Relaxed structures from a DFT study of the gas-phase oxidative addition Ru(CH2CHCHCH2)(CO)2 + Si2H6 → Ru(CH2CHCHCH2)(SiH3)2(CO)2

They can include metastable forms and fragments. Learned potentials proposed many of the starting structures.

A free molecule (6 C, 12 H, 2 O, 1 Ru and 2 Si atoms, singlet), relaxed in ωB97X-D3(BJ):
23
pbc="F F F"
Ru 0.049 -0.147 0.591
C -0.737 1.658 -0.412
H -0.255 1.691 -1.392
H -1.807 1.88 -0.428
C -0.016 2.036 0.759
H -0.522 2.506 1.607
C 1.324 1.582 0.912
H 1.856 1.727 1.854
C 1.862 0.818 -0.18
H 1.735 1.202 -1.198
H 2.828 0.332 -0.017
C -1.22 -0.332 2.02
O -1.947 -0.462 2.891
C 1.024 -1.603 1.334
O 1.626 -2.475 1.761
Si -1.919 -1.04 -0.507
H -2.145 -2.488 -0.255
H -3.126 -0.337 0.025
H -1.972 -0.826 -1.979
Si 0.707 -1.238 -1.483
H -0.046 -2.479 -1.827
H 2.128 -1.69 -1.429
H 0.574 -0.317 -2.645

The reactants' complex (6 C, 12 H, 2 O, 1 Ru and 2 Si atoms, singlet), relaxed in ωB97X-D3(BJ):
23
pbc="F F F"
Ru -0.505 0.281 -0.78
C 0.424 -1.427 -1.809
H -0.376 -2.042 -2.23
H 1.269 -1.262 -2.483
C 0.697 -1.485 -0.411
H 1.71 -1.396 -0.009
C -0.42 -1.484 0.482
H -0.247 -1.418 1.56
C -1.728 -1.413 -0.081
H -2.556 -1.231 0.61
H -1.983 -2.032 -0.944
C -1.709 0.65 -2.255
O -2.443 0.845 -3.103
C 0.849 1.521 -1.28
O 1.672 2.249 -1.598
Si -0.292 1.389 1.364
H -0.358 2.877 1.362
H -1.284 0.921 2.375
H -1.515 1.345 -0.045
Si 1.827 0.875 2.187
H 1.975 -0.593 2.406
H 2.125 1.549 3.482
H 2.866 1.281 1.2
